Relaxed structures: P-3m1 HfS2(0001) on Pnnm RuSb2(010)

10 cells of HfS2(0001) on 6 of RuSb2(010), with [1-100] along [001]; the film is strained by +1.8% and −1.5% in the plane and +0.1% along its normal. The learned potential PET-MAD placed the film on the substrate, for up to three pairs of terminations. DFT then relaxed up to 6 Å on each side of the interface, with the rest of the substrate held and the rest of the film rigid, and the same atoms of each slab alone.

The interface (40 Hf, 42 Ru, 80 S and 84 Sb atoms), relaxed in r2SCAN+rVV10:
246
Lattice="6.4025 0 0 0 17.8796 0 0 0 60.48" pbc="T T F"
Sb 1.6 4.1 7.538
Sb 4.801 4.1 7.538
Sb 1.6 10.06 7.538
Sb 4.801 10.06 7.538
Sb 1.6 16.02 7.538
Sb 4.801 16.02 7.538
Ru 0.001 5.875 8.676
Ru 3.203 5.875 8.676
Ru 0.001 11.835 8.676
Ru 3.203 11.835 8.676
Ru 0.001 17.795 8.676
Ru 3.203 17.795 8.676
Sb 1.603 1.877 9.452
Sb 4.805 1.877 9.452
Sb 1.603 7.837 9.452
Sb 4.805 7.837 9.452
Sb 1.603 13.797 9.452
Sb 4.805 13.797 9.452
Sb 3.2 4.862 10.98
Sb 6.401 4.862 10.98
Sb 3.2 10.822 10.98
Sb 6.401 10.822 10.98
Sb 3.2 16.782 10.98
Sb 6.401 16.782 10.98
Ru 1.598 2.969 11.895
Ru 4.799 2.969 11.895
Ru 1.598 8.929 11.895
Ru 4.799 8.929 11.895
Ru 1.598 14.889 11.895
Ru 4.799 14.889 11.895
Sb 0 1.085 12.847
Sb 3.201 1.085 12.847
Sb 0 7.045 12.847
Sb 3.201 7.045 12.847
Sb 0 13.005 12.847
Sb 3.201 13.005 12.847
Sb 1.601 4.065 14.299
Sb 4.802 4.065 14.299
Sb 1.601 10.025 14.299
Sb 4.802 10.025 14.299
Sb 1.601 15.985 14.299
Sb 4.802 15.985 14.299
Ru 0 0 15.247
Ru 3.201 0 15.247
Ru 0 5.96 15.247
Ru 3.201 5.96 15.247
Ru 0 11.92 15.247
Ru 3.201 11.92 15.247
Sb 1.601 1.895 16.195
Sb 4.802 1.895 16.195
Sb 1.601 7.855 16.195
Sb 4.802 7.855 16.195
Sb 1.601 13.815 16.195
Sb 4.802 13.815 16.195
Sb 0 4.875 17.647
Sb 3.201 4.875 17.647
Sb 0 10.835 17.647
Sb 3.201 10.835 17.647
Sb 0 16.795 17.647
Sb 3.201 16.795 17.647
Ru 1.601 2.98 18.595
Ru 4.802 2.98 18.595
Ru 1.601 8.94 18.595
Ru 4.802 8.94 18.595
Ru 1.601 14.9 18.595
Ru 4.802 14.9 18.595
Sb 0 1.085 19.543
Sb 3.201 1.085 19.543
Sb 0 7.045 19.543
Sb 3.201 7.045 19.543
Sb 0 13.005 19.543
Sb 3.201 13.005 19.543
Sb 1.601 4.065 20.995
Sb 4.802 4.065 20.995
Sb 1.601 10.025 20.995
Sb 4.802 10.025 20.995
Sb 1.601 15.985 20.995
Sb 4.802 15.985 20.995
Ru 0 0 21.943
Ru 3.201 0 21.943
Ru 0 5.96 21.943
Ru 3.201 5.96 21.943
Ru 0 11.92 21.943
Ru 3.201 11.92 21.943
Sb 1.601 1.895 22.891
Sb 4.802 1.895 22.891
Sb 1.601 7.855 22.891
Sb 4.802 7.855 22.891
Sb 1.601 13.815 22.891
Sb 4.802 13.815 22.891
Sb 0 4.875 24.344
Sb 3.201 4.875 24.344
Sb 0 10.835 24.344
Sb 3.201 10.835 24.344
Sb 0 16.795 24.344
Sb 3.201 16.795 24.344
Ru 1.596 2.991 25.29
Ru 4.796 2.987 25.296
Ru 1.595 8.948 25.295
Ru 4.797 8.951 25.292
Ru 1.595 14.909 25.295
Ru 4.796 14.909 25.291
Sb 3.194 1.108 26.225
Sb 6.397 1.109 26.229
Sb 3.197 7.07 26.231
Sb 6.394 7.067 26.223
Sb 3.194 13.027 26.226
Sb 6.396 13.029 26.23
Sb 1.59 4.074 27.708
Sb 4.784 4.059 27.729
Sb 1.584 10.026 27.721
Sb 4.792 10.027 27.715
Sb 1.587 15.977 27.727
Sb 4.79 15.991 27.712
Ru 3.184 0.059 28.5
Ru 6.392 0.064 28.507
Ru 3.19 6.032 28.513
Ru 6.382 6.016 28.496
Ru 3.185 11.977 28.501
Ru 6.388 11.988 28.51
Sb 4.781 1.84 29.64
Sb 1.583 1.87 29.616
Sb 1.569 7.804 29.625
Sb 4.792 7.83 29.633
Sb 1.59 13.773 29.647
Sb 4.773 13.777 29.615
S 2.91 1.455 32.736
S 6.112 3.234 32.711
S 2.918 5.03 32.68
S 6.109 6.819 32.717
S 2.913 8.601 32.724
S 6.117 10.39 32.679
S 2.911 12.188 32.696
S 6.114 13.971 32.736
S 2.912 15.752 32.693
S 6.117 17.552 32.687
Hf 0.786 5.027 34.134
Hf 3.988 10.391 34.135
Hf 0.783 12.18 34.147
Hf 0.787 15.755 34.146
Hf 3.986 17.543 34.142
Hf 0.782 1.453 34.169
Hf 3.988 3.241 34.156
Hf 3.983 6.816 34.16
Hf 0.784 8.607 34.159
Hf 3.983 13.971 34.165
S 5.078 1.448 35.586
S 1.877 3.252 35.584
S 5.079 5.029 35.584
S 1.874 6.81 35.581
S 5.08 8.613 35.582
S 1.878 10.398 35.581
S 5.075 12.171 35.579
S 1.879 13.968 35.585
S 5.077 15.765 35.583
S 1.876 17.537 35.585
S 2.928 1.454 38.567
S 6.13 3.242 38.567
S 2.928 5.03 38.567
S 6.13 6.818 38.567
S 2.928 8.606 38.567
S 6.13 10.394 38.567
S 2.928 12.182 38.567
S 6.13 13.97 38.567
S 2.928 15.758 38.567
S 6.13 17.546 38.567
Hf 0.811 1.454 39.999
Hf 4.013 3.242 39.999
Hf 0.811 5.03 39.999
Hf 4.013 6.818 39.999
Hf 0.811 8.606 39.999
Hf 4.013 10.394 39.999
Hf 0.811 12.182 39.999
Hf 4.013 13.97 39.999
Hf 0.811 15.758 39.999
Hf 4.013 17.546 39.999
S 5.09 1.455 41.433
S 1.889 3.243 41.433
S 5.09 5.031 41.433
S 1.889 6.819 41.433
S 5.09 8.607 41.433
S 1.889 10.395 41.433
S 5.09 12.183 41.433
S 1.889 13.971 41.433
S 5.09 15.759 41.433
S 1.889 17.547 41.433
S 2.928 1.454 44.456
S 6.13 3.242 44.456
S 2.928 5.03 44.456
S 6.13 6.818 44.456
S 2.928 8.606 44.456
S 6.13 10.394 44.456
S 2.928 12.182 44.456
S 6.13 13.97 44.456
S 2.928 15.758 44.456
S 6.13 17.546 44.456
Hf 0.811 1.454 45.889
Hf 4.013 3.242 45.889
Hf 0.811 5.03 45.889
Hf 4.013 6.818 45.889
Hf 0.811 8.606 45.889
Hf 4.013 10.394 45.889
Hf 0.811 12.182 45.889
Hf 4.013 13.97 45.889
Hf 0.811 15.758 45.889
Hf 4.013 17.546 45.889
S 5.09 1.455 47.322
S 1.889 3.243 47.322
S 5.09 5.031 47.322
S 1.889 6.819 47.322
S 5.09 8.607 47.322
S 1.889 10.395 47.322
S 5.09 12.183 47.322
S 1.889 13.971 47.322
S 5.09 15.759 47.322
S 1.889 17.547 47.322
S 2.967 1.451 50.333
S 6.168 3.239 50.333
S 2.967 5.027 50.333
S 6.168 6.815 50.333
S 2.967 8.603 50.333
S 6.168 10.391 50.333
S 2.967 12.179 50.333
S 6.168 13.967 50.333
S 2.967 15.755 50.333
S 6.168 17.543 50.333
Hf 0.851 1.446 51.765
Hf 4.052 3.234 51.765
Hf 0.851 5.022 51.765
Hf 4.052 6.81 51.765
Hf 0.851 8.598 51.765
Hf 4.052 10.386 51.765
Hf 0.851 12.174 51.765
Hf 4.052 13.962 51.765
Hf 0.851 15.75 51.765
Hf 4.052 17.538 51.765
S 5.137 1.452 53.197
S 1.936 3.24 53.197
S 5.137 5.029 53.197
S 1.936 6.816 53.197
S 5.137 8.604 53.197
S 1.936 10.392 53.197
S 5.137 12.18 53.197
S 1.936 13.968 53.197
S 5.137 15.756 53.197
S 1.936 17.544 53.197

The strained slab of P-3m1 HfS2(0001) alone (40 Hf and 80 S atoms), relaxed in r2SCAN+rVV10:
120
Lattice="6.4025 0 0 0 17.8796 0 0 0 33.6" pbc="T T F"
S 2.734 1.468 6.554
S 5.936 3.256 6.555
S 2.733 5.043 6.555
S 5.935 6.831 6.554
S 2.734 8.62 6.553
S 5.934 10.408 6.554
S 2.734 12.195 6.554
S 5.935 13.984 6.554
S 2.733 15.771 6.554
S 5.936 17.559 6.554
Hf 0.619 1.465 7.987
Hf 3.821 3.254 7.987
Hf 0.62 5.041 7.989
Hf 3.82 6.831 7.985
Hf 0.617 8.616 7.986
Hf 3.819 10.406 7.987
Hf 0.618 12.193 7.986
Hf 3.82 13.983 7.985
Hf 0.619 15.768 7.988
Hf 3.821 17.558 7.984
S 4.903 1.468 9.417
S 1.702 3.256 9.418
S 4.903 5.045 9.417
S 1.702 6.833 9.417
S 4.902 8.62 9.417
S 1.701 10.408 9.416
S 4.902 12.196 9.417
S 1.702 13.983 9.417
S 4.903 15.772 9.417
S 1.703 17.56 9.417
S 2.794 1.461 12.416
S 5.996 3.249 12.416
S 2.794 5.037 12.416
S 5.996 6.824 12.416
S 2.794 8.613 12.416
S 5.996 10.4 12.416
S 2.794 12.188 12.416
S 5.996 13.976 12.416
S 2.794 15.764 12.416
S 5.996 17.552 12.416
Hf 0.677 1.461 13.849
Hf 3.878 3.249 13.849
Hf 0.677 5.037 13.849
Hf 3.878 6.825 13.849
Hf 0.677 8.613 13.849
Hf 3.878 10.401 13.849
Hf 0.677 12.189 13.849
Hf 3.878 13.977 13.849
Hf 0.677 15.765 13.849
Hf 3.878 17.553 13.849
S 4.956 1.462 15.282
S 1.755 3.25 15.282
S 4.956 5.038 15.282
S 1.755 6.826 15.282
S 4.956 8.614 15.282
S 1.755 10.402 15.282
S 4.956 12.19 15.282
S 1.755 13.978 15.282
S 4.956 15.766 15.282
S 1.755 17.553 15.282
S 2.794 1.461 18.305
S 5.996 3.249 18.305
S 2.794 5.037 18.305
S 5.996 6.824 18.305
S 2.794 8.613 18.305
S 5.996 10.4 18.305
S 2.794 12.188 18.305
S 5.996 13.976 18.305
S 2.794 15.764 18.305
S 5.996 17.552 18.305
Hf 0.677 1.461 19.738
Hf 3.878 3.249 19.738
Hf 0.677 5.037 19.738
Hf 3.878 6.825 19.738
Hf 0.677 8.613 19.738
Hf 3.878 10.401 19.738
Hf 0.677 12.189 19.738
Hf 3.878 13.977 19.738
Hf 0.677 15.765 19.738
Hf 3.878 17.553 19.738
S 4.956 1.462 21.171
S 1.755 3.25 21.171
S 4.956 5.038 21.171
S 1.755 6.826 21.171
S 4.956 8.614 21.171
S 1.755 10.402 21.171
S 4.956 12.19 21.171
S 1.755 13.978 21.171
S 4.956 15.766 21.171
S 1.755 17.553 21.171
S 2.833 1.458 24.182
S 6.034 3.246 24.182
S 2.833 5.034 24.182
S 6.034 6.822 24.182
S 2.833 8.61 24.182
S 6.034 10.398 24.182
S 2.833 12.186 24.182
S 6.034 13.973 24.182
S 2.833 15.761 24.182
S 6.034 17.549 24.182
Hf 0.717 1.453 25.614
Hf 3.918 3.241 25.614
Hf 0.717 5.029 25.614
Hf 3.918 6.817 25.614
Hf 0.717 8.605 25.614
Hf 3.918 10.393 25.614
Hf 0.717 12.181 25.614
Hf 3.918 13.969 25.614
Hf 0.717 15.757 25.614
Hf 3.918 17.544 25.614
S 5.003 1.459 27.047
S 1.802 3.247 27.047
S 5.003 5.035 27.047
S 1.802 6.823 27.047
S 5.003 8.611 27.047
S 1.802 10.399 27.047
S 5.003 12.187 27.047
S 1.802 13.975 27.047
S 5.003 15.763 27.047
S 1.802 17.551 27.047
